Relaxed structures: P3121 Te(10-10) on Pm-3m CsBr(110)

1 cell of Te(10-10) on 1 of CsBr(110), with [1-210] along [001]; the film is strained by +1.5% and −4.4% in the plane and +1.0% along its normal. The learned potential PET-MAD placed the film on the substrate, for up to three pairs of terminations. DFT then relaxed up to 6 Å on each side of the interface, with the rest of the substrate held and the rest of the film rigid, and the same atoms of each slab alone.

The interface (Br6Cs6Te18), relaxed in r2SCAN+rVV10:
30
Lattice="4.2709 0 0 0 6.04 0 0 0 53.76" pbc="T T F"
Cs 0 3.019 6.94
Br 2.135 6.035 6.927
Br 2.127 3.018 9.945
Cs 0.011 0.009 9.951
Br 2.135 0 12.98
Cs 0 3.02 12.98
Cs 0 0 16
Br 2.135 3.02 16
Cs 0.01 2.999 19.037
Br 2.141 6.022 19.043
Br 2.162 3.022 22.03
Cs 0.011 5.975 22.059
Te 2.101 1.411 25.108
Te 0.355 3.486 26.054
Te 2.154 5.463 27.1
Te 0.044 1.491 29.014
Te 2.582 3.534 30.035
Te 0.069 5.542 31.044
Te 2.201 1.521 32.913
Te 0.447 3.534 33.941
Te 2.205 5.542 34.95
Te 0.065 1.521 36.819
Te 2.582 3.534 37.846
Te 0.069 5.542 38.855
Te 2.201 1.521 40.724
Te 0.447 3.534 41.752
Te 2.176 5.583 42.752
Te 0.015 1.707 44.71
Te 2.547 3.726 45.818
Te 4.251 5.769 46.732

The strained slab of P3121 Te(10-10) alone (Te18), relaxed in r2SCAN+rVV10:
18
Lattice="4.2709 0 0 0 6.04 0 0 0 35.84" pbc="T T F"
Te 2.143 1.351 7.129
Te 0.43 3.393 8.073
Te 2.185 5.418 9.12
Te 0.056 1.516 11.041
Te 2.598 3.569 12.066
Te 0.085 5.578 13.075
Te 2.216 1.556 14.944
Te 0.463 3.569 15.972
Te 2.22 5.578 16.981
Te 0.081 1.556 18.85
Te 2.598 3.569 19.878
Te 0.085 5.578 20.887
Te 2.216 1.556 22.756
Te 0.463 3.569 23.783
Te 2.192 5.619 24.784
Te 0.031 1.742 26.741
Te 2.563 3.762 27.85
Te 4.267 5.804 28.763
